Relaxed structures from a DFT study of a neutral Ga atom on Si's site in clean Si(001)-2×1, calculated in a cell of four dimers

They can include metastable forms and reference structures, such as a clean host or a free molecule. Learned potentials proposed many of the starting structures, and made any amorphous part.

A slab (GaH16Si111, net moment 1 μB), relaxed in r2SCAN+rVV10 with the first 32 atoms held:
128
Lattice="10.8716 0 0 0 10.8716 0 0 0 32.5" pbc="T T F"
H 3.276 0.558 6
H 8.711 0.558 6
H 4.878 2.16 6
H 10.314 2.16 6
H 0.558 3.276 6
H 5.994 3.276 6
H 2.16 4.878 6
H 7.596 4.878 6
H 3.276 5.994 6
H 8.711 5.994 6
H 4.878 7.596 6
H 10.314 7.596 6
H 0.558 8.711 6
H 5.994 8.711 6
H 2.16 10.314 6
H 7.596 10.314 6
Si 4.077 1.359 6.968
Si 9.513 1.359 6.968
Si 1.359 4.077 6.968
Si 6.795 4.077 6.968
Si 4.077 6.795 6.968
Si 9.513 6.795 6.968
Si 1.359 9.513 6.968
Si 6.795 9.513 6.968
Si 0 0 8.327
Si 5.436 0 8.327
Si 2.718 2.718 8.327
Si 8.154 2.718 8.327
Si 0 5.436 8.327
Si 5.436 5.436 8.327
Si 2.718 8.154 8.327
Si 8.154 8.154 8.327
Si 1.359 1.359 9.68
Si 6.795 1.359 9.687
Si 4.077 4.077 9.687
Si 9.512 4.077 9.68
Si 1.359 6.795 9.687
Si 6.795 6.795 9.681
Si 4.077 9.512 9.68
Si 9.513 9.513 9.687
Si 2.718 0 11.035
Si 8.154 0 11.047
Si 0 2.718 11.035
Si 5.436 2.717 11.047
Si 2.717 5.436 11.047
Si 8.154 5.436 11.036
Si 0 8.154 11.047
Si 5.436 8.154 11.036
Si 4.072 1.353 12.399
Si 9.518 1.364 12.399
Si 1.353 4.072 12.4
Si 6.8 4.081 12.4
Si 4.081 6.8 12.4
Si 9.508 6.79 12.4
Si 1.364 9.518 12.399
Si 6.79 9.508 12.4
Si 0.006 0.006 13.757
Si 2.707 2.707 13.757
Si 8.165 2.728 13.759
Si 5.439 5.439 13.756
Si 10.866 5.43 13.759
Si 8.145 8.145 13.758
Si 2.728 8.165 13.759
Si 5.43 10.866 13.759
Si 1.356 1.356 15.139
Si 6.798 1.362 15.093
Si 4.072 4.072 15.093
Si 9.516 4.08 15.143
Si 1.362 6.799 15.093
Si 6.791 6.791 15.134
Si 4.08 9.516 15.142
Si 9.512 9.512 15.094
Si 8.154 0 16.444
Si 5.436 2.717 16.441
Si 2.717 5.436 16.441
Si 0 8.154 16.444
Si 2.718 0.003 16.51
Si 0.003 2.718 16.51
Si 8.149 5.438 16.505
Si 5.438 8.149 16.505
Si 9.487 1.339 17.835
Si 4.103 1.384 17.836
Si 1.384 4.103 17.836
Si 6.764 4.057 17.832
Si 4.057 6.765 17.832
Si 9.529 6.822 17.831
Si 1.339 9.486 17.835
Si 6.822 9.529 17.831
Si 5.459 0.01 19.185
Si 8.098 2.677 19.189
Si 2.782 2.782 19.194
Si 5.412 5.412 19.203
Si 0.01 5.459 19.185
Si 2.678 8.097 19.19
Si 8.199 8.199 19.202
Si 10.849 10.849 19.188
Si 1.382 1.383 20.421
Si 9.482 4.073 20.45
Si 6.807 6.809 20.462
Si 4.073 9.483 20.45
Si 6.77 1.34 20.633
Si 1.34 6.769 20.633
Si 4.1 4.1 20.681
Si 9.53 9.53 20.654
Si 2.718 0.004 21.753
Si 0.002 2.718 21.754
Si 8.116 5.412 21.811
Si 5.412 8.117 21.812
Si 8.16 0.024 22.034
Si 0.025 8.159 22.034
Si 5.449 2.695 22.057
Si 2.694 5.449 22.058
Si 3.923 1.357 23.294
Si 9.529 1.503 23.293
Si 1.358 3.92 23.296
Si 6.951 4.004 23.334
Si 9.437 6.778 23.29
Si 4.003 6.953 23.335
Si 6.78 9.435 23.291
Si 1.504 9.531 23.292
Si 0.705 0.706 24.016
Si 10.163 4.688 24.037
Si 4.692 10.162 24.036
Ga 5.954 5.955 24.205
Si 7.661 7.659 24.525
Si 2.275 2.274 24.751
Si 8.613 3.112 24.766
Si 3.114 8.616 24.766

A slab (GaH16Si111, net moment 1 μB), relaxed in r2SCAN+rVV10 with the first 32 atoms held:
128
Lattice="10.8716 0 0 0 10.8716 0 0 0 32.5" pbc="T T F"
H 3.276 0.558 6
H 8.711 0.558 6
H 4.878 2.16 6
H 10.314 2.16 6
H 0.558 3.276 6
H 5.994 3.276 6
H 2.16 4.878 6
H 7.596 4.878 6
H 3.276 5.994 6
H 8.711 5.994 6
H 4.878 7.596 6
H 10.314 7.596 6
H 0.558 8.711 6
H 5.994 8.711 6
H 2.16 10.314 6
H 7.596 10.314 6
Si 4.077 1.359 6.968
Si 9.513 1.359 6.968
Si 1.359 4.077 6.968
Si 6.795 4.077 6.968
Si 4.077 6.795 6.968
Si 9.513 6.795 6.968
Si 1.359 9.513 6.968
Si 6.795 9.513 6.968
Si 0 0 8.327
Si 5.436 0 8.327
Si 2.718 2.718 8.327
Si 8.154 2.718 8.327
Si 0 5.436 8.327
Si 5.436 5.436 8.327
Si 2.718 8.154 8.327
Si 8.154 8.154 8.327
Si 1.359 1.359 9.68
Si 6.795 1.359 9.687
Si 4.077 4.077 9.687
Si 9.513 4.077 9.681
Si 1.359 6.795 9.687
Si 6.795 6.795 9.681
Si 4.077 9.513 9.681
Si 9.513 9.513 9.687
Si 2.718 0 11.035
Si 8.154 0.001 11.047
Si 0 2.718 11.035
Si 5.436 2.717 11.047
Si 2.717 5.436 11.047
Si 8.154 5.436 11.036
Si 0.001 8.154 11.047
Si 5.436 8.154 11.036
Si 4.072 1.354 12.399
Si 9.517 1.365 12.4
Si 1.354 4.072 12.399
Si 6.8 4.081 12.399
Si 4.081 6.8 12.399
Si 9.508 6.79 12.4
Si 1.365 9.517 12.4
Si 6.79 9.508 12.4
Si 0.011 0.011 13.757
Si 2.712 2.712 13.758
Si 8.16 2.724 13.76
Si 5.443 5.443 13.757
Si 10.862 5.426 13.758
Si 8.15 8.15 13.758
Si 2.724 8.16 13.76
Si 5.426 10.862 13.758
Si 1.362 1.362 15.139
Si 6.791 1.357 15.094
Si 4.078 4.078 15.096
Si 9.51 4.076 15.141
Si 1.357 6.791 15.094
Si 6.796 6.796 15.133
Si 4.076 9.51 15.141
Si 9.518 9.518 15.094
Si 8.154 0.002 16.442
Si 5.435 2.717 16.446
Si 2.717 5.436 16.446
Si 0.002 8.154 16.442
Si 2.718 0.001 16.508
Si 0.001 2.718 16.508
Si 8.15 5.44 16.504
Si 5.44 8.15 16.504
Si 9.487 1.338 17.833
Si 4.103 1.379 17.839
Si 1.379 4.103 17.839
Si 6.769 4.058 17.834
Si 4.058 6.769 17.834
Si 9.529 6.825 17.829
Si 1.338 9.487 17.833
Si 6.826 9.529 17.829
Si 5.49 0.03 19.186
Si 2.743 2.743 19.196
Si 8.13 2.704 19.191
Si 5.392 5.392 19.199
Si 0.03 5.49 19.186
Si 2.704 8.13 19.191
Si 8.179 8.179 19.202
Si 10.815 10.815 19.185
Si 1.336 1.336 20.426
Si 9.515 4.106 20.459
Si 6.782 6.782 20.46
Si 4.106 9.516 20.459
Si 6.819 1.362 20.63
Si 1.362 6.818 20.63
Si 4.066 4.066 20.66
Si 9.5 9.5 20.666
Si 2.715 0.001 21.764
Si 0 2.716 21.765
Si 8.164 5.469 21.814
Si 5.469 8.164 21.814
Si 5.436 2.682 22.023
Si 2.683 5.436 22.023
Si 8.157 0.019 22.056
Si 0.019 8.157 22.056
Si 4.076 1.21 23.296
Si 9.688 1.341 23.314
Si 1.21 4.076 23.296
Si 6.864 4.071 23.293
Si 9.513 6.702 23.32
Si 4.072 6.864 23.293
Si 6.702 9.513 23.32
Si 1.341 9.687 23.314
Si 2.024 2.024 24.031
Si 8.951 3.411 24.017
Si 3.411 8.95 24.018
Ga 6.132 6.131 24.217
Si 7.809 7.809 24.487
Si 10.457 5.027 24.74
Si 5.027 10.457 24.74
Si 0.455 0.454 24.776

A slab (GaH16Si111, net moment 1 μB), relaxed in r2SCAN+rVV10 with the first 32 atoms held:
128
Lattice="10.8716 0 0 0 10.8716 0 0 0 32.5" pbc="T T F"
H 3.276 0.558 6
H 8.711 0.558 6
H 4.878 2.16 6
H 10.314 2.16 6
H 0.558 3.276 6
H 5.994 3.276 6
H 2.16 4.878 6
H 7.596 4.878 6
H 3.276 5.994 6
H 8.711 5.994 6
H 4.878 7.596 6
H 10.314 7.596 6
H 0.558 8.711 6
H 5.994 8.711 6
H 2.16 10.314 6
H 7.596 10.314 6
Si 4.077 1.359 6.968
Si 9.513 1.359 6.968
Si 1.359 4.077 6.968
Si 6.795 4.077 6.968
Si 4.077 6.795 6.968
Si 9.513 6.795 6.968
Si 1.359 9.513 6.968
Si 6.795 9.513 6.968
Si 0 0 8.327
Si 5.436 0 8.327
Si 2.718 2.718 8.327
Si 8.154 2.718 8.327
Si 0 5.436 8.327
Si 5.436 5.436 8.327
Si 2.718 8.154 8.327
Si 8.154 8.154 8.327
Si 1.359 1.359 9.68
Si 6.794 1.359 9.687
Si 4.077 4.077 9.687
Si 9.512 4.077 9.681
Si 1.359 6.795 9.687
Si 6.795 6.795 9.681
Si 4.076 9.513 9.68
Si 9.513 9.512 9.687
Si 2.717 0 11.036
Si 8.154 0 11.047
Si 0 2.719 11.034
Si 5.435 2.717 11.048
Si 2.719 5.436 11.047
Si 8.154 5.436 11.038
Si 0 8.154 11.049
Si 5.436 8.154 11.034
Si 4.071 1.353 12.401
Si 9.518 1.364 12.398
Si 1.354 4.072 12.399
Si 6.798 4.081 12.4
Si 4.084 6.8 12.397
Si 9.508 6.79 12.402
Si 1.364 9.518 12.401
Si 6.789 9.508 12.398
Si 0.004 0.006 13.759
Si 2.706 2.708 13.758
Si 8.165 2.727 13.756
Si 5.44 5.442 13.758
Si 10.869 5.43 13.76
Si 8.142 8.145 13.759
Si 2.731 8.163 13.757
Si 5.43 10.865 13.759
Si 1.354 1.357 15.142
Si 6.798 1.362 15.092
Si 4.068 4.077 15.093
Si 9.516 4.078 15.137
Si 1.367 6.798 15.094
Si 6.793 6.79 15.14
Si 4.083 9.511 15.141
Si 9.506 9.513 15.094
Si 8.149 0.001 16.448
Si 5.439 2.726 16.434
Si 0.001 8.156 16.435
Si 2.72 -0.001 16.503
Si 10.866 2.718 16.511
Si 2.714 5.434 16.453
Si 8.16 5.436 16.506
Si 5.436 8.146 16.511
Si 9.478 1.342 17.842
Si 4.105 1.389 17.817
Si 1.368 4.103 17.843
Si 6.775 4.056 17.83
Si 4.06 6.76 17.845
Si 9.549 6.816 17.83
Si 1.335 9.487 17.827
Si 6.822 9.525 17.836
Si 5.457 0.025 19.173
Si 8.094 2.68 19.206
Si 2.773 2.772 19.175
Si 5.435 5.409 19.208
Si 0.005 5.455 19.217
Si 2.657 8.093 19.184
Si 8.219 8.19 19.191
Si 10.846 10.85 19.183
Si 1.369 1.388 20.421
Si 4.038 9.511 20.409
Si 9.436 4.101 20.487
Si 6.833 6.816 20.464
Si 6.764 1.337 20.645
Si 4.107 4.075 20.643
Si 9.546 9.519 20.648
Si 1.352 6.766 20.668
Si 0.005 2.764 21.744
Si 5.432 8.191 21.723
Si 2.679 10.858 21.762
Si 8.12 5.455 21.904
Si 5.389 2.659 22.046
Si 2.776 5.443 22.044
Si 8.156 10.864 22.021
Si 0.023 8.159 22.069
Si 9.648 1.38 23.235
Si 3.887 1.334 23.285
Si 1.41 3.941 23.267
Si 4.178 6.935 23.262
Si 1.569 9.432 23.335
Si 6.784 9.395 23.274
Si 9.383 6.872 23.356
Ga 6.78 3.938 23.49
Si 0.832 0.635 24.02
Si 4.717 10.163 24.023
Si 10.318 4.871 24.067
Si 6.201 6.113 24.101
Si 8.799 3.183 24.437
Si 2.295 2.293 24.767
Si 7.703 7.789 24.755
Si 3.227 8.525 24.762

A slab (GaH16Si111, net moment 1 μB), relaxed in r2SCAN+rVV10 with the first 32 atoms held:
128
Lattice="10.8716 0 0 0 10.8716 0 0 0 32.5" pbc="T T F"
H 3.276 0.558 6
H 8.711 0.558 6
H 4.878 2.16 6
H 10.314 2.16 6
H 0.558 3.276 6
H 5.994 3.276 6
H 2.16 4.878 6
H 7.596 4.878 6
H 3.276 5.994 6
H 8.711 5.994 6
H 4.878 7.596 6
H 10.314 7.596 6
H 0.558 8.711 6
H 5.994 8.711 6
H 2.16 10.314 6
H 7.596 10.314 6
Si 4.077 1.359 6.968
Si 9.513 1.359 6.968
Si 1.359 4.077 6.968
Si 6.795 4.077 6.968
Si 4.077 6.795 6.968
Si 9.513 6.795 6.968
Si 1.359 9.513 6.968
Si 6.795 9.513 6.968
Si 0 0 8.327
Si 5.436 0 8.327
Si 2.718 2.718 8.327
Si 8.154 2.718 8.327
Si 0 5.436 8.327
Si 5.436 5.436 8.327
Si 2.718 8.154 8.327
Si 8.154 8.154 8.327
Si 1.359 1.358 9.68
Si 6.794 1.359 9.687
Si 4.077 4.077 9.687
Si 9.513 4.078 9.681
Si 1.359 6.795 9.687
Si 6.795 6.794 9.681
Si 4.077 9.513 9.68
Si 9.513 9.513 9.687
Si 2.718 -0.001 11.036
Si 8.154 0.001 11.047
Si 0.001 2.718 11.034
Si 5.435 2.717 11.048
Si 2.718 5.436 11.047
Si 8.154 5.436 11.038
Si 0 8.154 11.049
Si 5.436 8.154 11.034
Si 4.071 1.353 12.401
Si 9.518 1.366 12.397
Si 1.354 4.072 12.398
Si 6.799 4.08 12.4
Si 4.082 6.8 12.398
Si 9.508 6.791 12.402
Si 1.364 9.518 12.401
Si 6.79 9.508 12.399
Si 0.009 0.013 13.757
Si 2.711 2.713 13.759
Si 8.16 2.722 13.758
Si 5.445 5.447 13.756
Si 10.863 5.424 13.758
Si 2.724 8.158 13.759
Si 8.148 8.151 13.76
Si 5.426 10.859 13.758
Si 1.358 1.365 15.14
Si 6.795 1.351 15.093
Si 4.08 4.08 15.092
Si 9.508 4.075 15.139
Si 1.36 6.788 15.094
Si 6.796 6.798 15.137
Si 4.075 9.508 15.141
Si 9.516 9.521 15.095
Si 5.444 2.721 16.434
Si 2.718 5.431 16.448
Si 0.002 8.154 16.436
Si 2.717 0.002 16.503
Si 10.864 2.718 16.511
Si 8.154 5.442 16.505
Si 5.436 8.148 16.51
Si 8.152 10.869 16.452
Si 9.479 1.343 17.845
Si 4.106 1.388 17.818
Si 1.37 4.104 17.837
Si 6.773 4.058 17.829
Si 4.06 6.76 17.841
Si 9.535 6.83 17.83
Si 1.334 9.488 17.826
Si 6.821 9.522 17.842
Si 5.49 0.054 19.174
Si 2.742 2.74 19.174
Si 8.126 2.717 19.207
Si 5.397 5.377 19.205
Si 0.035 5.5 19.194
Si 2.696 8.127 19.183
Si 8.174 8.16 19.216
Si 10.813 10.811 19.184
Si 1.357 1.321 20.411
Si 4.105 9.523 20.419
Si 9.531 4.114 20.469
Si 6.819 6.721 20.483
Si 6.793 1.389 20.64
Si 4.054 4.048 20.645
Si 1.365 6.828 20.649
Si 9.488 9.504 20.667
Si 0.032 2.709 21.727
Si 5.481 8.158 21.742
Si 2.706 10.834 21.762
Si 8.17 5.407 21.904
Si 8.162 0.056 22.04
Si 5.377 2.672 22.042
Si 2.708 5.437 22.024
Si 0.01 8.176 22.072
Si 4.094 6.934 23.236
Si 4.056 1.17 23.283
Si 9.65 1.451 23.268
Si 1.239 4.061 23.274
Si 6.663 9.561 23.261
Si 1.286 9.722 23.337
Si 9.59 6.664 23.358
Ga 6.657 4.063 23.483
Si 2.013 1.997 24.023
Si 3.366 8.996 24.023
Si 8.822 3.468 24.11
Si 7.592 7.6 24.067
Si 5.902 6.081 24.43
Si 0.376 0.506 24.764
Si 10.498 4.974 24.75
Si 5.029 10.46 24.767

A slab (GaH16Si111, net moment 1 μB), relaxed in r2SCAN+rVV10 with the first 32 atoms held:
128
Lattice="10.8716 0 0 0 10.8716 0 0 0 32.5" pbc="T T F"
H 3.276 0.558 6
H 8.711 0.558 6
H 4.878 2.16 6
H 10.314 2.16 6
H 0.558 3.276 6
H 5.994 3.276 6
H 2.16 4.878 6
H 7.596 4.878 6
H 3.276 5.994 6
H 8.711 5.994 6
H 4.878 7.596 6
H 10.314 7.596 6
H 0.558 8.711 6
H 5.994 8.711 6
H 2.16 10.314 6
H 7.596 10.314 6
Si 4.077 1.359 6.968
Si 9.513 1.359 6.968
Si 1.359 4.077 6.968
Si 6.795 4.077 6.968
Si 4.077 6.795 6.968
Si 9.513 6.795 6.968
Si 1.359 9.513 6.968
Si 6.795 9.513 6.968
Si 0 0 8.327
Si 5.436 0 8.327
Si 2.718 2.718 8.327
Si 8.154 2.718 8.327
Si 0 5.436 8.327
Si 5.436 5.436 8.327
Si 2.718 8.154 8.327
Si 8.154 8.154 8.327
Si 1.359 1.359 9.681
Si 6.795 1.358 9.686
Si 4.077 4.077 9.686
Si 9.512 4.077 9.681
Si 1.359 6.795 9.687
Si 6.795 6.795 9.681
Si 4.076 9.513 9.681
Si 9.513 9.513 9.687
Si 2.718 0.001 11.037
Si 8.154 0 11.047
Si 0 2.717 11.036
Si 5.436 2.718 11.044
Si 2.718 5.436 11.047
Si 8.153 5.436 11.037
Si 0 8.153 11.047
Si 5.436 8.154 11.035
Si 4.074 1.357 12.399
Si 9.517 1.363 12.4
Si 1.354 4.072 12.399
Si 6.798 4.08 12.399
Si 4.082 6.8 12.399
Si 9.508 6.79 12.4
Si 1.363 9.517 12.401
Si 6.789 9.508 12.399
Si 0.004 0.003 13.76
Si 2.711 2.711 13.757
Si 8.163 2.727 13.758
Si 5.439 5.439 13.758
Si 10.867 5.43 13.759
Si 8.143 8.144 13.757
Si 2.729 8.164 13.758
Si 5.432 10.869 13.758
Si 1.36 1.356 15.133
Si 6.8 1.361 15.097
Si 4.072 4.077 15.099
Si 9.514 4.079 15.138
Si 1.364 6.797 15.095
Si 6.793 6.788 15.136
Si 4.08 9.519 15.137
Si 9.506 9.508 15.097
Si 5.437 2.719 16.443
Si 0 8.151 16.443
Si 2.718 0.003 16.506
Si 8.154 0 16.452
Si 0.003 2.716 16.497
Si 2.715 5.44 16.454
Si 8.153 5.434 16.508
Si 5.438 8.154 16.497
Si 9.502 1.338 17.832
Si 4.099 1.385 17.832
Si 1.375 4.092 17.835
Si 6.772 4.053 17.836
Si 4.059 6.784 17.834
Si 9.538 6.815 17.836
Si 1.331 9.491 17.83
Si 6.814 9.526 17.835
Si 5.459 0.024 19.184
Si 8.105 2.653 19.184
Si 2.776 2.78 19.192
Si 0.015 5.446 19.202
Si 5.407 5.417 19.188
Si 2.661 8.115 19.193
Si 8.214 8.203 19.197
Si 10.856 10.848 19.203
Si 1.395 1.375 20.448
Si 6.821 6.806 20.439
Si 4.046 9.515 20.447
Si 9.463 4.063 20.458
Si 6.778 1.333 20.626
Si 4.104 4.096 20.644
Si 1.337 6.778 20.648
Si 9.537 9.528 20.671
Si 5.436 8.161 21.741
Si 2.707 0.012 21.836
Si 10.865 2.7 21.763
Si 8.145 5.45 21.828
Si 2.75 5.455 22.011
Si 8.121 10.867 22.022
Ga 5.484 2.744 22.075
Si -0.001 8.131 22.056
Si 1.313 4.031 23.248
Si 9.473 1.488 23.28
Si 9.351 6.846 23.339
Si 4.147 6.903 23.275
Si 1.528 9.413 23.322
Si 6.762 9.381 23.286
Si 4.026 1.341 23.358
Si 6.986 4.06 23.404
Si 0.55 0.511 24.045
Si 10.134 4.779 24.067
Si 6.221 6.133 24.072
Si 4.692 10.117 24.079
Si 2.122 2.16 24.408
Si 8.661 3.148 24.808
Si 7.712 7.789 24.781
Si 3.175 8.489 24.767

A slab (GaH16Si111, net moment 1 μB), relaxed in r2SCAN+rVV10 with the first 32 atoms held:
128
Lattice="10.8716 0 0 0 10.8716 0 0 0 32.5" pbc="T T F"
H 3.276 0.558 6
H 8.711 0.558 6
H 4.878 2.16 6
H 10.314 2.16 6
H 0.558 3.276 6
H 5.994 3.276 6
H 2.16 4.878 6
H 7.596 4.878 6
H 3.276 5.994 6
H 8.711 5.994 6
H 4.878 7.596 6
H 10.314 7.596 6
H 0.558 8.711 6
H 5.994 8.711 6
H 2.16 10.314 6
H 7.596 10.314 6
Si 4.077 1.359 6.968
Si 9.513 1.359 6.968
Si 1.359 4.077 6.968
Si 6.795 4.077 6.968
Si 4.077 6.795 6.968
Si 9.513 6.795 6.968
Si 1.359 9.513 6.968
Si 6.795 9.513 6.968
Si 0 0 8.327
Si 5.436 0 8.327
Si 2.718 2.718 8.327
Si 8.154 2.718 8.327
Si 0 5.436 8.327
Si 5.436 5.436 8.327
Si 2.718 8.154 8.327
Si 8.154 8.154 8.327
Si 1.359 1.358 9.681
Si 6.795 1.359 9.686
Si 4.076 4.077 9.686
Si 9.513 4.077 9.681
Si 1.359 6.795 9.687
Si 6.794 6.794 9.681
Si 4.077 9.513 9.681
Si 9.513 9.513 9.687
Si 2.719 0 11.037
Si 8.154 0 11.047
Si 0 2.718 11.035
Si 5.436 2.718 11.044
Si 2.718 5.436 11.047
Si 8.153 5.435 11.037
Si 0 8.154 11.047
Si 5.435 8.154 11.036
Si 4.074 1.356 12.399
Si 9.517 1.364 12.399
Si 1.355 4.071 12.4
Si 6.798 4.08 12.399
Si 4.081 6.799 12.4
Si 9.508 6.79 12.4
Si 1.363 9.517 12.4
Si 6.79 9.508 12.4
Si 0.01 0.011 13.758
Si 2.716 2.714 13.758
Si 8.157 2.722 13.758
Si 5.445 5.445 13.758
Si 10.861 5.425 13.758
Si 8.148 8.149 13.759
Si 2.721 8.157 13.76
Si 5.428 10.864 13.757
Si 1.366 1.362 15.137
Si 6.795 1.354 15.099
Si 4.079 4.082 15.097
Si 9.506 4.075 15.136
Si 1.354 6.788 15.097
Si 6.797 6.796 15.138
Si 4.074 9.513 15.133
Si 9.515 9.517 15.095
Si 5.437 2.719 16.443
Si 10.869 8.153 16.443
Si 2.721 0 16.506
Si 0 2.719 16.497
Si 2.717 5.436 16.452
Si 8.152 5.435 16.509
Si 5.433 8.157 16.497
Si 8.157 10.869 16.454
Si 9.502 1.341 17.833
Si 4.103 1.381 17.832
Si 1.372 4.096 17.834
Si 6.77 4.054 17.837
Si 4.056 6.784 17.831
Si 9.533 6.82 17.837
Si 1.338 9.485 17.83
Si 6.81 9.529 17.835
Si 5.498 0.058 19.192
Si 2.742 2.741 19.184
Si 8.135 2.689 19.187
Si 5.37 5.388 19.185
Si 0.05 5.495 19.197
Si 2.694 8.137 19.202
Si 8.163 8.169 19.202
Si 10.834 10.815 19.193
Si 1.361 1.329 20.449
Si 9.523 4.103 20.439
Si 4.092 9.548 20.446
Si 6.781 6.747 20.459
Si 6.814 1.387 20.644
Si 4.05 4.061 20.626
Si 9.495 9.491 20.648
Si 1.374 6.819 20.671
Si 0.006 2.717 21.743
Si 8.168 5.427 21.827
Si 5.414 8.147 21.765
Si 2.73 10.858 21.836
Si 8.174 0.033 22.01
Si 2.712 5.403 22.023
Ga 5.462 2.767 22.073
Si 10.848 8.152 22.054
Si 6.75 9.468 23.245
Si 9.621 1.427 23.278
Si 1.225 4.046 23.288
Si 9.563 6.634 23.338
Si 4.206 6.751 23.284
Si 1.258 9.68 23.322
Si 4.054 1.314 23.354
Si 6.78 4.267 23.403
Si 3.226 8.699 24.045
Si 1.958 1.975 24.081
Si 8.852 3.501 24.073
Si 7.497 7.418 24.067
Si 4.873 10.276 24.393
Si 0.334 0.454 24.769
Si 10.505 4.996 24.782
Si 5.869 5.943 24.808

A slab (GaH16Si111, net moment 1 μB), relaxed in r2SCAN+rVV10 with the first 32 atoms held:
128
Lattice="10.8716 0 0 0 10.8716 0 0 0 32.5" pbc="T T F"
H 3.276 0.558 6
H 8.711 0.558 6
H 4.878 2.16 6
H 10.314 2.16 6
H 0.558 3.276 6
H 5.994 3.276 6
H 2.16 4.878 6
H 7.596 4.878 6
H 3.276 5.994 6
H 8.711 5.994 6
H 4.878 7.596 6
H 10.314 7.596 6
H 0.558 8.711 6
H 5.994 8.711 6
H 2.16 10.314 6
H 7.596 10.314 6
Si 4.077 1.359 6.968
Si 9.513 1.359 6.968
Si 1.359 4.077 6.968
Si 6.795 4.077 6.968
Si 4.077 6.795 6.968
Si 9.513 6.795 6.968
Si 1.359 9.513 6.968
Si 6.795 9.513 6.968
Si 0 0 8.327
Si 5.436 0 8.327
Si 2.718 2.718 8.327
Si 8.154 2.718 8.327
Si 0 5.436 8.327
Si 5.436 5.436 8.327
Si 2.718 8.154 8.327
Si 8.154 8.154 8.327
Si 1.359 1.359 9.68
Si 6.795 1.359 9.687
Si 4.078 4.076 9.687
Si 9.511 4.077 9.681
Si 1.359 6.795 9.687
Si 6.795 6.796 9.679
Si 4.076 9.513 9.68
Si 9.513 9.512 9.687
Si 2.717 0 11.036
Si 8.154 0 11.047
Si 0 2.718 11.034
Si 5.436 2.717 11.049
Si 2.718 5.435 11.047
Si 8.152 5.437 11.036
Si 0.001 8.153 11.049
Si 5.436 8.155 11.034
Si 4.071 1.353 12.401
Si 9.519 1.364 12.399
Si 1.353 4.071 12.398
Si 6.799 4.084 12.402
Si 4.083 6.8 12.397
Si 9.507 6.789 12.4
Si 1.365 9.518 12.402
Si 6.789 9.508 12.398
Si 0.006 0.006 13.759
Si 2.706 2.707 13.758
Si 8.168 2.731 13.756
Si 5.437 5.443 13.76
Si 10.865 5.427 13.758
Si 8.142 8.144 13.757
Si 2.731 8.162 13.758
Si 5.431 10.865 13.758
Si 1.357 1.356 15.143
Si 6.797 1.37 15.086
Si 4.064 4.078 15.096
Si 9.52 4.076 15.145
Si 1.361 6.796 15.089
Si 6.795 6.789 15.139
Si 4.086 9.51 15.141
Si 9.506 9.513 15.092
Si 8.151 0.013 16.436
Si 5.438 2.729 16.435
Si 10.868 8.149 16.432
Si 0.005 2.715 16.522
Si 2.702 5.434 16.451
Si 8.156 5.433 16.509
Si 5.443 8.147 16.512
Si 2.722 10.868 16.504
Si 9.485 1.335 17.843
Si 4.108 1.389 17.818
Si 6.772 4.054 17.837
Si 4.057 6.755 17.832
Si 9.543 6.814 17.831
Si 1.334 9.479 17.818
Si 6.832 9.54 17.825
Si 1.375 4.101 17.863
Si 5.462 0.026 19.171
Si 8.102 2.68 19.207
Si 2.788 2.763 19.196
Si 5.427 5.419 19.204
Si 10.855 5.447 19.228
Si 2.665 8.092 19.172
Si 8.22 8.209 19.179
Si 10.854 10.835 19.183
Si 1.358 1.386 20.422
Si 6.799 6.869 20.423
Si 4.016 9.539 20.401
Si 9.434 4.082 20.51
Si 6.789 1.321 20.644
Si 1.36 6.753 20.642
Si 4.13 4.071 20.67
Si 9.56 9.505 20.658
Si 10.863 2.724 21.744
Si 5.388 8.196 21.692
Si 2.691 0.019 21.762
Ga 8.043 5.519 21.931
Si 8.198 0.001 22.032
Si 2.726 5.403 22.036
Si 5.448 2.651 22.08
Si 0.087 8.164 22.06
Si 4.159 6.882 23.2
Si 6.779 9.401 23.226
Si 3.924 1.319 23.306
Si 9.602 1.449 23.289
Si 1.361 3.898 23.274
Si 1.611 9.452 23.325
Si 9.615 6.814 23.442
Si 6.964 3.823 23.471
Si 0.788 0.633 24.026
Si 6.119 5.854 23.993
Si 4.726 10.123 24.032
Si 10.217 4.723 24.106
Si 7.659 7.564 24.396
Si 2.29 2.263 24.755
Si 8.712 3.04 24.841
Si 3.248 8.473 24.755
